Relaxed structures from a DFT study of perovskite CaZrO3; (001) film at 0% biaxial strain

They can include metastable forms, forms that only their symmetry keeps from distorting, and reference structures, such as a clean host or a free molecule. Many lattices were held, and may come from another functional. Learned potentials proposed many of the starting structures, and made any amorphous part.

A crystal, started in the perovskite structure (CaZrO3), relaxed in PBEsol while clamped as a (001) film:
{"group": "P2_1/m", "cell": {"a": 5.548, "b": 7.982, "c": 5.743, "beta": 90.05}, "sites": [["Ca", "2e", 0.0143, 0.75, 0.5521], ["Ca", "2e", 0.4859, 0.75, 0.0521], ["O", "2e", 0.1093, 0.25, 0.0426], ["O", "2e", 0.3907, 0.25, 0.5424], ["O", "4f", 0.1972, 0.5585, 0.3002], ["O", "4f", 0.3028, 0.5583, 0.8002], ["Zr", "2a", 0, 0, 0], ["Zr", "2d", 0.5, 0, 0.5]]}

A crystal, started in the perovskite structure (CaZrO3), relaxed in r2SCAN+rVV10 while clamped as a (001) film:
{"group": "P2_1/m", "cell": {"a": 5.559, "b": 7.999, "c": 5.756, "beta": 90.05}, "sites": [["Ca", "2e", 0.0139, 0.75, 0.5523], ["Ca", "2e", 0.4863, 0.75, 0.0523], ["O", "2e", 0.1087, 0.25, 0.0423], ["O", "2e", 0.3913, 0.25, 0.5421], ["O", "4f", 0.1964, 0.5578, 0.3007], ["O", "4f", 0.3035, 0.5577, 0.8007], ["Zr", "2a", 0, 0, 0], ["Zr", "2d", 0.5, 0, 0.5]]}

A crystal, started in the perovskite structure (CaZrO3), relaxed in LDA while clamped as a (001) film:
{"group": "P2_1/m", "cell": {"a": 5.491, "b": 7.909, "c": 5.698, "beta": 90.06}, "sites": [["Ca", "2e", 0.0154, 0.75, 0.5544], ["Ca", "2e", 0.4848, 0.75, 0.0543], ["O", "2e", 0.1124, 0.25, 0.0445], ["O", "2e", 0.3876, 0.25, 0.5442], ["O", "4f", 0.1962, 0.5604, 0.3009], ["O", "4f", 0.3038, 0.5601, 0.8009], ["Zr", "2a", 0, 0, 0], ["Zr", "2d", 0.5, 0, 0.5]]}
